Relaxed point defects in Li2MgSi2Te2Se4 (P1)

Each is one defect in a periodic cell, named by the atoms that it adds and removes. Nearby atoms may have rearranged, and its site needn't be the most stable one. Unless it was free, the lattice is the bulk crystal's, which may come from another functional.

Se in place of one Mg atom (Li10Mg4Se21Si10Te10, charge -4), loosely relaxed in r2SCAN:
55
Lattice="3.6854 -6.1786 6.7322 10.443 6.1583 0.0662 -10.6519 6.2052 6.6621" pbc="T T T"
Se 0.887 1.105 0.834
Si -0.617 1.691 2.326
Se 4.801 0.307 2.467
Te 4.869 4.219 2.482
Se 8.301 6.238 2.624
Se 8.154 2.057 2.678
Li 2.288 0.781 2.986
Si 5.928 2.026 3.225
Li 9.289 4.197 3.518
Li 2.274 4.464 3.451
Li 6.114 6.536 3.685
Se 0.749 2.623 3.891
Te 12.424 2.004 5.544
Se -7.926 5.42 5.467
Se 2.248 -0.189 5.761
Te 5.73 1.962 5.822
Te 2.012 7.85 5.815
Se -1.362 5.916 5.888
Te -2.017 1.926 6.014
Se 9.65 -0.098 6.093
Se 2.463 4.121 6.07
Se 9.278 4.318 6.057
Se 5.81 5.945 6.128
Se 6.145 -1.783 6.167
Se -4.808 4.432 6.171
Si 1.066 -1.976 6.353
Mg 0.836 1.922 6.412
Si 1.053 10.199 6.376
Si 8.27 -1.827 6.577
Si 4.589 4.114 6.638
Si -2.614 4.165 6.651
Mg -2.302 8.134 6.745
Mg -5.685 2.073 6.766
Mg 8.434 2.049 6.871
Te 1.393 -2.385 8.84
Te -9.299 4.2 8.879
Se 1.246 6.345 8.954
Se 4.869 0.259 9.076
Se 1.022 2.101 9.132
Te 4.8 4.108 9.206
Se -2.134 0.197 9.271
Se -5.997 2.217 9.334
Te -2.372 4.207 9.261
Se 8.165 2.135 9.478
Si 2.176 8.201 9.75
Si -1.127 2.05 9.874
Li 2.459 0.002 10.015
Li -4.517 0.312 10.043
Si 5.934 1.956 9.994
Li 2.16 4.216 10.05
Li -0.933 6.408 10.238
Li -1.162 -1.863 10.364
Li -4.988 4.422 10.351
Te -1.3 2.139 12.48
Se 2.536 4.047 12.562

Se in place of one Mg atom (Li10Mg4Se21Si10Te10, charge +1, atomic moments summing to 0.6 μB), loosely relaxed in r2SCAN:
55
Lattice="3.6854 -6.1786 6.7322 10.443 6.1583 0.0662 -10.6519 6.2052 6.6621" pbc="T T T"
Se 8.236 6.407 2.335
Te 1.205 -2.083 2.39
Se 4.868 0.2 2.361
Te 4.673 4.101 2.473
Se 8.071 2.155 2.684
Se 1.059 2.191 2.767
Si -1.247 2.013 3.134
Si 5.873 1.963 3.204
Li 2.582 0.129 3.387
Li 9.07 4.341 3.528
Li 2.098 4.459 3.546
Li 5.95 6.39 3.477
Te 2.215 -4.268 5.725
Te -1.365 1.96 5.727
Te 5.638 1.935 5.794
Te 1.991 8.063 5.781
Se 2.422 -0.273 5.903
Se -8.242 5.796 5.872
Se -1.248 5.944 5.947
Se 9.423 -0.213 5.974
Se 9.444 4.128 6.043
Se -4.639 4.158 5.961
Se 2.403 4.151 6.047
Se 5.812 5.929 5.987
Se -1.299 10.312 5.993
Se 6.032 -1.867 6.159
Si 1.175 -2.038 6.512
Si -2.475 4.157 6.522
Si 0.871 10.246 6.53
Si 8.29 -2.02 6.64
Si 4.582 4.149 6.586
Mg 1.342 1.919 6.806
Mg -5.748 1.959 6.755
Mg -2.403 8.105 6.771
Mg 8.311 1.953 6.865
Se 5.364 -4.117 7.042
Se -2.177 0.248 9.023
Te 1.324 -2.035 9.103
Se 4.849 0.263 9.068
Te -2.36 4.117 9.116
Se 1.207 6.401 9.099
Te 4.712 4.133 9.168
Se -5.992 2.184 9.339
Se 8.113 2.137 9.431
Se 1.062 2.151 9.371
Si -1.153 2.006 9.849
Si 5.895 2.003 9.92
Si 2.233 8.19 9.857
Li -4.469 0.256 10.103
Li -1.108 6.41 10.106
Li -1.294 -1.823 10.168
Li 2.581 0.242 10.182
Li -4.963 4.338 10.187
Li 2.116 4.321 10.207
Te -1.439 1.953 12.455

Se in place of one Mg atom (Li10Mg4Se21Si10Te10, charge +3, atomic moments summing to 0.6 μB), loosely relaxed in r2SCAN:
55
Lattice="3.6854 -6.1786 6.7322 10.443 6.1583 0.0662 -10.6519 6.2052 6.6621" pbc="T T T"
Se 4.844 0.231 2.341
Se 8.122 6.513 2.327
Te 1.248 -1.975 2.359
Te 4.606 4.082 2.48
Se 8.05 2.202 2.695
Se 0.96 2.201 2.824
Si -1.303 2.049 3.195
Si 5.854 1.985 3.206
Li 2.585 0.23 3.429
Li 9.048 4.415 3.391
Li 5.868 6.412 3.489
Li 2.037 4.457 3.556
Te 2.112 -4.198 5.775
Te -1.326 1.965 5.793
Te 5.618 1.955 5.786
Se 10.102 3.225 5.768
Se -8.187 5.796 5.753
Te 1.999 8.147 5.752
Se 9.151 -0.422 5.889
Se 2.42 -0.106 5.975
Se -4.618 4.16 5.974
Se -1.199 5.941 6.007
Se 5.881 5.921 5.979
Se -1.315 10.391 6.018
Se 5.948 -2.275 6.093
Se 2.409 4.296 6.062
Si 0.848 10.287 6.521
Si -2.466 4.171 6.571
Si 4.591 4.183 6.576
Si 8.224 -2.277 6.678
Mg -5.709 1.942 6.715
Si 1.452 -1.913 6.762
Mg -2.368 8.12 6.786
Se 5.123 -4.375 6.92
Mg 1.362 2.102 6.897
Mg 8.201 1.683 6.982
Se -2.137 0.295 8.935
Se 4.934 0.281 9.014
Se 1.141 6.488 9.141
Te -2.37 4.136 9.151
Te 4.674 4.142 9.162
Te 1.349 -1.888 9.276
Se -6.002 2.198 9.3
Se 1.087 2.205 9.448
Se 8.146 2.24 9.45
Si 2.235 8.257 9.784
Li -4.463 0.276 9.935
Si -1.132 2.035 9.869
Si 5.919 2.043 9.884
Li -4.988 4.347 10.091
Li -1.186 6.434 10.078
Li -1.301 -1.728 10.201
Li 2.087 4.407 10.223
Li 2.719 0.362 10.25
Te -1.414 1.777 12.462

Se in place of one Mg atom (Li10Mg4Se21Si10Te10, charge -1, atomic moments summing to 0.6 μB), loosely relaxed in r2SCAN:
55
Lattice="3.6854 -6.1786 6.7322 10.443 6.1583 0.0662 -10.6519 6.2052 6.6621" pbc="T T T"
Si -0.944 1.904 2.249
Te 1.321 -2.032 2.299
Se 4.808 0.276 2.385
Te 4.765 4.172 2.422
Se 8.211 6.302 2.351
Se 8.103 2.1 2.632
Si 5.886 2.021 3.176
Li 2.488 0.304 3.424
Li 9.184 4.278 3.407
Li 2.15 4.379 3.451
Se 0.781 2.25 3.634
Li 6.016 6.456 3.555
Te 12.358 1.922 5.713
Se -7.982 5.649 5.742
Te 5.691 1.932 5.786
Te 1.994 7.889 5.793
Se -1.225 5.837 5.93
Se -1.122 10.29 5.933
Se 2.432 -0.301 5.972
Se 9.691 -0.156 6.024
Te -1.452 1.864 5.994
Se 2.477 4.149 6.036
Se 9.302 4.202 5.952
Se 6.217 -1.704 6.088
Se -4.637 4.181 6.088
Se 5.828 5.967 6.053
Si 1.089 10.225 6.393
Si 1.003 -1.925 6.519
Si 8.323 -1.88 6.535
Si -2.457 4.085 6.64
Si 4.64 4.133 6.588
Mg 1.284 1.936 6.741
Mg -2.271 8.093 6.703
Mg 8.366 1.922 6.823
Mg -5.771 1.979 6.8
Se 4.001 -4.109 7.074
Te 1.169 -2.222 9.05
Se -2.126 0.316 9.042
Se 4.808 0.204 9.051
Se 1.248 6.441 9.073
Te 4.769 4.089 9.167
Te -2.335 4.183 9.218
Se 8.092 2.105 9.41
Se -5.93 2.213 9.42
Se 1.119 2.153 9.365
Si 2.29 8.236 9.795
Si 5.88 1.907 9.937
Si -1.086 2.072 9.915
Li 2.498 0.061 10.118
Li -4.452 0.221 10.121
Li 2.184 4.327 10.17
Li -1.054 6.432 10.174
Li -1.472 -1.828 10.322
Li -4.926 4.469 10.302
Te -1.306 2.024 12.49

Se in place of one Mg atom (Li10Mg4Se21Si10Te10, charge -3, atomic moments summing to 0.6 μB), loosely relaxed in r2SCAN:
55
Lattice="3.6854 -6.1786 6.7322 10.443 6.1583 0.0662 -10.6519 6.2052 6.6621" pbc="T T T"
Si -0.708 1.846 2.24
Se 4.863 0.267 2.423
Se 8.398 6.229 2.394
Te 4.843 4.202 2.46
Se 8.142 2.112 2.705
Si 5.914 2.023 3.219
Li 2.541 0.192 3.434
Li 2.217 4.333 3.421
Li 9.239 4.255 3.594
Li 6.21 6.503 3.598
Se 1.021 2.171 3.653
Te 12.235 1.902 5.591
Se -8.024 5.602 5.684
Te 5.711 1.973 5.819
Te 2.017 7.87 5.802
Te -1.856 1.999 5.853
Se -1.377 5.956 5.913
Se 2.422 -0.274 6.012
Se 2.463 4.131 6.013
Se 6.222 -1.616 6.088
Se 9.69 -0.094 6.062
Se 9.33 4.332 6.125
Se 5.831 5.962 6.095
Se -4.81 4.375 6.18
Mg 0.945 1.91 6.362
Si 1.057 10.198 6.378
Si 1.092 -1.982 6.543
Si 8.321 -1.821 6.548
Si 4.597 4.139 6.603
Si -2.599 4.167 6.621
Mg -5.711 2.04 6.793
Mg 8.42 2.027 6.845
Mg -2.328 8.167 6.771
Se 4.22 -4.094 7.145
Te -9.378 4.121 8.921
Se 1.268 6.371 9.016
Te 1.265 -2.347 9.075
Se 4.819 0.176 9.107
Se 1.018 2.107 9.109
Se -2.175 0.222 9.193
Te 4.766 4.059 9.188
Te -2.353 4.194 9.216
Se -5.973 2.207 9.398
Se 8.133 2.083 9.453
Si -1.129 2.04 9.842
Si 2.227 8.199 9.814
Si 5.907 1.887 9.957
Li 2.416 0.083 10.058
Li -4.509 0.221 10.114
Li 2.141 4.204 10.066
Li -0.98 6.424 10.203
Li -4.904 4.417 10.303
Li -1.396 -1.848 10.397
Te -1.311 2.128 12.451
Se 2.547 4.064 12.57

Se in place of one Si atom (Li10Mg5Se21Si9Te10, charge +2), relaxed in r2SCAN:
55
Lattice="3.6854 -6.1786 6.7322 10.443 6.1583 0.0662 -10.6519 6.2052 6.6621" pbc="T T T"
Se 4.842 0.221 2.342
Te 4.753 4.12 2.4
Se 8.086 6.365 2.373
Te 11.612 3.95 2.487
Se 0.956 2.002 2.571
Se 8.126 2.147 2.677
Si -1.243 1.939 3.08
Si 5.903 1.962 3.158
Li 2.08 4.18 3.342
Li 2.495 0.108 3.402
Li 5.862 6.492 3.529
Li 9.004 4.363 3.598
Se 9.301 -0.761 5.535
Te -1.433 1.826 5.678
Te 2.067 -4.274 5.756
Te 5.639 1.837 5.759
Te -4.968 7.802 5.83
Te 1.757 8.008 5.757
Se 2.36 4.064 5.905
Se 5.798 5.761 5.948
Se -0.494 6.79 5.923
Se 2.473 -0.26 5.954
Se -8.106 5.772 5.997
Se -0.998 -1.773 6.059
Se -4.697 3.83 6.076
Se 5.966 -2.245 6.209
Si 4.504 4.036 6.547
Se -2.398 4.11 6.453
Si 8.134 -2.421 6.628
Si 1.197 -1.991 6.567
Si 0.855 10.34 6.581
Mg 4.819 -4.491 6.735
Mg -2.335 8.575 6.741
Mg 1.287 1.885 6.77
Mg 8.163 2.34 6.9
Mg -4.605 1.633 7.456
Li -0.638 6.615 8.58
Se 1.749 6.319 8.948
Se 4.794 0.102 8.986
Se -2.483 0.662 8.982
Te 4.566 4.028 9.132
Te 1.234 -2.079 9.171
Se 0.952 2.116 9.363
Se 7.97 2.167 9.474
Se -5.828 2.291 9.649
Si 5.724 1.893 9.807
Te -2.123 4.598 9.821
Si 2.381 8.181 9.919
Si -1.211 2.187 10.046
Li 2.574 0.247 10.145
Li -1.456 -1.755 10.238
Li -4.633 0.133 10.309
Li 2.027 4.233 10.273
Li -4.935 4.533 10.414
Se 2.419 4.575 12.755

Se in place of one Si atom (Li10Mg5Se21Si9Te10, charge +1, atomic moments summing to 0.6 μB), relaxed in r2SCAN:
55
Lattice="3.6854 -6.1786 6.7322 10.443 6.1583 0.0662 -10.6519 6.2052 6.6621" pbc="T T T"
Se 4.807 0.237 2.318
Se 8.12 6.335 2.318
Te 11.592 3.934 2.496
Te 4.65 4.111 2.469
Se 0.989 1.992 2.556
Se 8.051 2.211 2.647
Si -1.205 1.87 3.118
Si 5.842 1.976 3.181
Li 2.482 0.095 3.414
Li 2.014 4.18 3.398
Li 5.888 6.427 3.482
Li 8.965 4.375 3.683
Te -1.391 1.747 5.632
Te 2.172 -4.298 5.75
Se 9.293 -0.462 5.752
Te 5.642 1.828 5.777
Te 1.757 8.01 5.75
Se 2.359 4.034 5.947
Se 5.759 5.766 5.912
Se 2.416 -0.332 5.951
Se -8.124 5.776 5.964
Se -0.506 6.762 6.003
Se 5.975 -2.163 6.163
Se -4.733 3.914 6.174
Se 9.402 4.092 6.19
Si 4.519 4.017 6.549
Si 8.146 -2.183 6.642
Si 1.164 -2.078 6.589
Si 0.858 10.334 6.582
Mg 4.898 -4.432 6.731
Mg 1.238 1.835 6.718
Mg -2.368 8.538 6.72
Mg 8.342 1.806 6.812
Se -2.532 4.386 6.795
Mg -4.461 1.626 7.389
Li -0.606 6.774 8.722
Se 4.756 0.102 9.017
Se -2.45 0.628 8.962
Se 1.763 6.326 8.973
Te 4.616 4.026 9.136
Te 1.283 -2.126 9.193
Se 0.931 2.138 9.327
Se 7.99 2.104 9.447
Te -2.209 4.637 9.486
Se -5.791 2.303 9.568
Si 5.758 1.871 9.808
Si -1.252 2.275 9.931
Si 2.429 8.192 9.914
Li -1.413 -1.804 10.182
Li 2.538 0.261 10.193
Li -4.622 0.154 10.273
Li 2.072 4.219 10.251
Li -4.926 4.55 10.358
Te -1.335 1.844 12.486
Se 2.424 4.523 12.737

Te in place of one Li atom (Li9Mg5Se20Si10Te11, charge +1), loosely relaxed in r2SCAN:
55
Lattice="3.6854 -6.1786 6.7322 10.443 6.1583 0.0662 -10.6519 6.2052 6.6621" pbc="T T T"
Se 0.846 2.666 2.283
Te 4.646 4.156 2.424
Se 8.362 6.348 2.365
Se 4.568 0.277 2.52
Se 7.991 1.965 2.602
Si -1.21 2.039 3.081
Si 5.835 2.085 3.242
Li 9.15 4.17 3.412
Li 6.037 6.393 3.418
Li 2.126 4.45 3.629
Te 2.451 0.845 3.925
Te 2.222 -4.306 5.704
Te -1.277 1.939 5.693
Te 2.045 8.087 5.746
Te 5.694 1.972 5.803
Se 6.071 -2.016 5.934
Se -8.233 5.888 5.894
Se -1.172 5.912 5.898
Se 9.47 -0.231 6.022
Se 9.487 4.198 5.96
Se 5.878 5.923 5.952
Se -1.237 10.334 5.984
Se -4.583 4.169 6.055
Se 2.432 4.259 6.122
Se 2.601 -0.32 6.393
Si 8.228 -2.025 6.537
Si -2.383 4.13 6.513
Si 0.942 10.256 6.512
Mg 4.953 -4.281 6.556
Si 1.165 -2.143 6.561
Si 4.618 4.185 6.597
Mg -5.698 1.925 6.743
Mg -2.317 8.103 6.664
Mg 8.403 1.998 6.827
Mg 1.379 2.046 6.919
Se -2.184 0.218 9.016
Te 1.099 -2.117 9.143
Se 4.945 0.22 9.05
Te -2.312 4.093 9.104
Se 1.186 6.257 9.061
Te 1.078 10.144 9.061
Te 4.728 4.089 9.172
Se -5.999 2.039 9.313
Se 8.164 2.158 9.403
Se 1.068 2.082 9.459
Si 2.208 8.038 9.816
Si -1.163 1.954 9.88
Si 5.952 1.978 9.897
Li 2.607 0.083 10.087
Li -4.456 0.176 10.124
Li -4.964 4.221 10.084
Li 2.137 4.266 10.218
Li -1.052 6.34 10.179
Li -1.458 -1.798 10.312
Te -1.367 1.956 12.484

Te in place of one Li atom (Li9Mg5Se20Si10Te11, charge +3), loosely relaxed in r2SCAN:
55
Lattice="3.6854 -6.1786 6.7322 10.443 6.1583 0.0662 -10.6519 6.2052 6.6621" pbc="T T T"
Se 8.136 6.401 2.323
Te 4.538 3.966 2.421
Te 1.325 -2.031 2.474
Se 0.837 2.338 2.494
Se 8.085 2.095 2.62
Si -1.348 1.983 3.17
Si 5.92 2.017 3.208
Li 5.807 6.32 3.424
Te 2.681 0.373 3.535
Li 8.946 4.363 3.548
Li 1.985 4.432 3.57
Te 2.015 8.11 5.747
Te 2.267 -4.36 5.806
Te -1.414 1.874 5.751
Te 5.576 1.856 5.764
Se -1.173 5.88 5.909
Se 5.833 5.852 5.93
Se -8.128 5.978 5.908
Se 6.063 -1.973 6.032
Se 9.4 4.05 6.034
Se -4.62 4.161 6.04
Se 2.367 4.156 6.039
Se 9.507 -0.307 6.054
Se -1.165 10.399 6.09
Se 2.418 -0.395 6.19
Si 1.034 10.366 6.405
Si -2.434 4.125 6.528
Mg 4.997 -4.219 6.644
Si 1.07 -2.234 6.608
Si 8.245 -2.09 6.555
Si 4.557 4.121 6.556
Mg -2.281 8.09 6.674
Mg 4.754 8.056 6.769
Mg 8.301 1.83 6.857
Mg 1.245 2.012 6.894
Se 1.086 6.805 8.939
Se -2.079 0.25 8.953
Se 4.894 0.258 9.019
Se -5.612 6.264 8.973
Te -2.207 4.146 9.111
Te 4.669 4.125 9.141
Te 1.247 -2.022 9.158
Se -5.885 2.109 9.332
Se 8.113 2.177 9.403
Se 1.128 2.201 9.452
Si -1.098 1.985 9.87
Si 5.903 2.022 9.874
Si 2.403 8.221 9.997
Li -4.344 0.15 10.061
Li 2.642 0.257 10.155
Li -4.712 4.156 10.211
Li 2.001 4.51 10.17
Li -1.09 6.446 10.247
Li -1.362 -1.793 10.256
Te -1.331 1.927 12.46

Te in place of one Li atom (Li9Mg5Se20Si10Te11, charge -1), loosely relaxed in r2SCAN:
55
Lattice="3.6854 -6.1786 6.7322 10.443 6.1583 0.0662 -10.6519 6.2052 6.6621" pbc="T T T"
Se 5.214 0.268 2.3
Te 1.578 -2.018 2.431
Se 0.457 3.038 2.401
Te 5.092 4.244 2.413
Se 8.269 6.436 2.484
Te 2.618 1.433 2.632
Se 8.346 2.187 2.771
Si 6.131 2.062 3.234
Si -1.444 2.177 3.227
Li 2.48 4.267 3.456
Li 9.418 4.421 3.49
Li 6.04 6.538 3.611
Se -8.274 5.824 5.728
Te 2.331 -4.256 5.845
Te -1.463 1.946 5.807
Te 5.673 1.888 5.791
Te 1.988 8.019 5.82
Se -1.321 5.904 5.937
Se 2.365 -0.339 5.968
Se 9.481 -0.204 5.978
Se 2.4 4.097 5.993
Se 9.435 4.098 6.001
Se 6.122 -2.02 6.12
Se -4.712 4.106 6.086
Se 5.79 5.872 6.062
Se -1.201 10.289 6.116
Si 1.14 -2.069 6.604
Si 8.306 -2.014 6.601
Si -2.525 4.132 6.607
Si 4.553 4.065 6.59
Si 0.998 10.25 6.605
Mg 1.305 1.859 6.736
Mg 5.167 -4.337 6.868
Mg 8.35 1.947 6.867
Mg 4.656 8.038 6.92
Mg -2.31 8.099 6.862
Se -2.192 0.273 9.036
Se 1.269 6.322 9.114
Te 0.85 -2.027 9.205
Se 4.922 0.156 9.156
Te 4.64 4.03 9.176
Te -2.397 4.116 9.191
Se 1.069 2.155 9.335
Se -5.958 2.083 9.417
Se 8.092 2.16 9.452
Si -1.132 2.009 9.876
Li -4.512 0.131 10.006
Si 5.886 1.944 9.952
Si 2.242 8.106 9.969
Li 2.519 0.071 10.092
Li -1.012 6.34 10.14
Li -5.045 4.314 10.29
Li 2.095 4.289 10.343
Li -1.629 -1.774 10.377
Te -1.304 1.979 12.468

Te in place of one Li atom (Li9Mg5Se20Si10Te11, charge -3), relaxed in r2SCAN:
55
Lattice="3.6854 -6.1786 6.7322 10.443 6.1583 0.0662 -10.6519 6.2052 6.6621" pbc="T T T"
Te 4.799 4.092 2.109
Te 1.263 -1.97 2.534
Se 8.028 6.408 2.528
Si 5.832 1.696 2.557
Se 0.854 2.086 2.643
Se 8.054 2.297 2.833
Si -1.313 2.009 3.208
Li 2.344 4.024 3.538
Te 3.833 0.811 3.623
Li 9.083 4.429 3.659
Li 5.815 6.244 3.691
Se -4.488 3.779 5.713
Se 9.356 0.036 5.845
Te -1.234 1.952 5.799
Se -1.209 5.931 5.837
Te 2.219 -4.222 5.864
Se 5.973 -1.911 5.868
Te 1.963 8.149 5.932
Se -8.423 5.997 5.997
Se 2.38 -0.359 6.07
Te 5.834 2.095 6.144
Se 2.53 4.23 6.105
Se -1.348 10.173 6.137
Se 9.388 4.18 6.173
Se 5.809 5.983 6.212
Si 8.157 -1.778 6.355
Si -2.4 4.13 6.464
Si 1.096 -2.036 6.692
Mg 1.508 1.957 6.664
Si 0.82 10.332 6.686
Mg 4.941 -4.1 6.845
Si 4.686 4.111 6.796
Mg -5.804 1.936 6.891
Mg -2.526 7.864 6.963
Mg 8.342 2.052 7.096
Se -4.584 6.233 7.744
Te -2.388 4.137 9.012
Se -2.244 0.269 9.07
Se 1.115 2.138 9.25
Se 1.244 6.397 9.196
Te 1.112 -2.081 9.263
Se 4.914 0.077 9.355
Se -6.036 2.278 9.437
Te 4.649 4.115 9.405
Si -1.119 2.069 9.678
Se 8.082 2.063 9.658
Li -5.277 4.763 9.914
Li -1.153 6.502 10.02
Si 2.173 8.233 9.997
Li -1.457 -1.81 10.14
Li 2.526 0.152 10.085
Si 5.84 1.937 10.053
Li -4.513 0.301 10.234
Li 2.044 4.278 10.372
Te -1.331 2.309 12.197

Te in place of one Li atom (Li9Mg5Se20Si10Te11, charge +2, atomic moments summing to 0.6 μB), relaxed in r2SCAN:
55
Lattice="3.6854 -6.1786 6.7322 10.443 6.1583 0.0662 -10.6519 6.2052 6.6621" pbc="T T T"
Se 8.235 6.361 2.343
Te 1.233 -2.113 2.37
Se 4.878 0.188 2.383
Se 0.859 2.457 2.41
Te 4.612 4.077 2.429
Se 8.091 2.059 2.61
Si -1.281 1.985 3.143
Si 5.93 2.075 3.221
Li 5.918 6.37 3.436
Li 9.053 4.281 3.502
Li 2.043 4.459 3.566
Te 2.657 0.634 3.732
Te 2.243 -4.313 5.731
Te -1.385 1.88 5.734
Te 2.007 8.092 5.745
Te 5.671 1.916 5.782
Se -8.185 5.919 5.879
Se -1.174 5.878 5.908
Se 5.805 5.884 5.947
Se 6.07 -2.004 6.01
Se 9.494 -0.272 6.021
Se 2.383 4.114 6.038
Se 9.442 4.133 6.018
Se -1.215 10.363 6.017
Se -4.614 4.168 6.055
Se 2.492 -0.342 6.308
Si -2.423 4.118 6.527
Si 0.972 10.312 6.47
Mg 4.978 -4.268 6.588
Si 1.119 -2.187 6.595
Si 8.246 -2.056 6.554
Si 4.566 4.126 6.574
Mg -2.293 8.091 6.66
Mg 4.721 8.079 6.793
Mg 8.37 1.909 6.851
Mg 1.263 1.982 6.936
Se -2.128 0.237 8.992
Se 4.898 0.255 9.021
Se 1.204 6.481 8.971
Te -2.258 4.12 9.115
Te 1.179 -2.088 9.167
Te 4.68 4.113 9.15
Se -5.948 2.145 9.318
Se 8.125 2.17 9.409
Se 1.098 2.146 9.481
Si -1.133 1.972 9.894
Si 5.911 2.009 9.885
Si 2.294 8.162 9.875
Li -4.419 0.185 10.063
Li 2.614 0.165 10.131
Li -4.814 4.231 10.169
Li 2.067 4.399 10.206
Li -1.027 6.39 10.183
Li -1.406 -1.798 10.289
Te -1.356 1.935 12.487

Te in place of one Li atom (Li9Mg5Se20Si10Te11, charge -2, atomic moments summing to 0.6 μB), loosely relaxed in r2SCAN:
55
Lattice="3.6854 -6.1786 6.7322 10.443 6.1583 0.0662 -10.6519 6.2052 6.6621" pbc="T T T"
Te 4.728 4.005 2.144
Te 1.413 -1.907 2.53
Se 8.085 6.376 2.478
Si 5.939 1.748 2.604
Se 0.906 2.08 2.684
Se 8.135 2.308 2.828
Si -1.281 1.977 3.189
Li 2.24 4.125 3.529
Li 9.219 4.451 3.6
Li 5.822 6.236 3.604
Te 4.122 0.825 3.972
Se -4.58 3.845 5.719
Te 2.231 -4.204 5.845
Se 9.372 -0.043 5.849
Te -1.328 1.941 5.78
Se -1.284 5.924 5.828
Se 5.991 -1.938 5.894
Te 1.964 8.175 5.909
Se -8.419 6.027 5.962
Se 2.459 4.214 6.077
Se 9.38 4.18 6.13
Se 5.773 5.931 6.137
Se 2.325 -0.294 6.187
Te 5.715 2.032 6.237
Se -1.318 10.193 6.169
Si 8.173 -1.857 6.374
Si -2.476 4.126 6.447
Si 1.083 -2.052 6.674
Mg 1.36 2 6.728
Si 0.857 10.36 6.692
Si 4.592 4.128 6.788
Mg 4.932 -4.108 6.865
Mg -2.533 7.896 6.94
Mg 4.642 8.071 6.925
Mg 8.352 2.013 6.987
Se -4.706 6.264 7.82
Se -2.22 0.276 9.017
Te -2.401 4.144 9.01
Te 1.139 -2.114 9.231
Se 1.249 6.45 9.163
Se 1.102 2.211 9.29
Se 4.858 0.086 9.374
Se -5.98 2.249 9.412
Te 4.638 4.115 9.391
Se 8.061 2.054 9.561
Si -1.13 2.076 9.684
Si 5.833 1.935 10.037
Li -5.132 4.656 9.964
Li -1.128 6.468 10.02
Si 2.229 8.251 9.976
Li -1.454 -1.83 10.089
Li 2.464 0.178 10.071
Li -4.481 0.285 10.2
Li 2.034 4.354 10.409
Te -1.363 2.236 12.194

Te in place of one Mg atom (Li10Mg4Se20Si10Te11, charge +4), loosely relaxed in r2SCAN:
55
Lattice="3.6854 -6.1786 6.7322 10.443 6.1583 0.0662 -10.6519 6.2052 6.6621" pbc="T T T"
Se 4.864 0.226 2.314
Se 8.137 6.513 2.272
Te 1.193 -1.998 2.375
Te 4.681 4.081 2.478
Se 8.08 2.17 2.698
Se 1.022 2.137 2.766
Si -1.295 2.03 3.165
Si 5.883 1.96 3.207
Li 8.973 4.418 3.378
Li 2.652 0.129 3.454
Li 2.11 4.477 3.547
Li 5.892 6.436 3.501
Te -1.243 1.945 5.744
Te 12.092 1.94 5.733
Te 5.575 1.91 5.783
Se 9.87 3.421 5.804
Te 2.106 8.253 5.765
Se 9.176 -0.4 5.864
Se -8.098 5.87 5.95
Se 2.485 -0.184 5.985
Se -4.563 4.102 5.98
Se 2.437 4.289 6.05
Se -1.154 5.939 5.99
Se 5.929 5.9 5.979
Se 6.083 -2.213 6.079
Si -2.401 4.159 6.549
Si 4.617 4.177 6.57
Si 0.852 10.298 6.56
Si 8.351 -2.289 6.689
Te 4.885 -4.377 6.811
Si 1.361 -1.901 6.771
Mg -5.6 1.905 6.841
Mg -2.294 8.137 6.784
Mg 1.455 2.068 6.879
Mg 8.116 1.64 6.992
Se -2.143 0.264 8.933
Se 4.951 0.295 9.038
Se 1.108 6.432 9.008
Te -2.353 4.088 9.128
Te 4.692 4.154 9.159
Te 1.367 -1.902 9.284
Se -6.075 2.154 9.434
Se 1.114 2.164 9.419
Se 8.16 2.235 9.441
Si 2.127 8.201 9.749
Si -1.104 1.997 9.838
Si 5.939 2.067 9.879
Li -4.429 0.257 10.031
Li -4.976 4.337 10.042
Li -1.182 6.374 10.027
Li -1.301 -1.742 10.212
Li 2.736 0.358 10.25
Li 2.083 4.391 10.156
Te -1.318 1.775 12.448
Se 2.409 4.272 12.702

Te in place of one Mg atom (Li10Mg4Se20Si10Te11, charge +2), loosely relaxed in r2SCAN:
55
Lattice="3.6854 -6.1786 6.7322 10.443 6.1583 0.0662 -10.6519 6.2052 6.6621" pbc="T T T"
Se 4.829 0.246 2.315
Se 8.201 6.406 2.339
Te 1.251 -2.096 2.424
Te 4.675 4.119 2.443
Se 8.066 2.143 2.667
Se 0.999 2.164 2.704
Si -1.295 2.003 3.16
Si 5.867 1.982 3.183
Li 2.6 0.143 3.429
Li 9.075 4.327 3.495
Li 2.096 4.441 3.509
Li 5.928 6.393 3.506
Te -1.331 1.926 5.741
Te 2.156 -4.29 5.782
Te 5.644 1.938 5.777
Te 2.034 8.025 5.787
Se 2.465 -0.278 5.948
Se -8.21 5.706 5.87
Se 9.49 -0.196 5.958
Se 9.511 4.037 6
Se -4.62 4.142 5.98
Se 2.413 4.146 6.018
Se -1.217 5.925 5.956
Se 5.834 5.916 6.009
Se -1.276 10.298 6.024
Se 6.118 -1.692 6.069
Si -2.448 4.139 6.519
Si 1.191 -1.996 6.596
Si 8.34 -1.996 6.607
Si 4.589 4.138 6.579
Si 0.873 10.145 6.577
Te 5.071 -4.185 6.724
Mg -5.696 1.941 6.798
Mg 1.379 1.927 6.83
Mg -2.406 8.068 6.762
Mg 8.306 1.917 6.877
Se -2.143 0.237 8.989
Se 4.858 0.251 9.054
Te -2.335 4.115 9.102
Se 1.233 6.399 9.115
Te 1.303 -2.012 9.163
Te 4.695 4.099 9.173
Se 1.077 2.145 9.387
Se 8.121 2.141 9.433
Se -5.943 2.181 9.411
Si -1.141 2 9.839
Si 5.908 1.982 9.909
Si 2.277 8.166 9.859
Li -4.428 0.188 10.028
Li -4.929 4.413 10.113
Li -1.112 6.41 10.088
Li -1.316 -1.825 10.195
Li 2.612 0.251 10.201
Li 2.119 4.305 10.223
Te -1.452 1.939 12.443
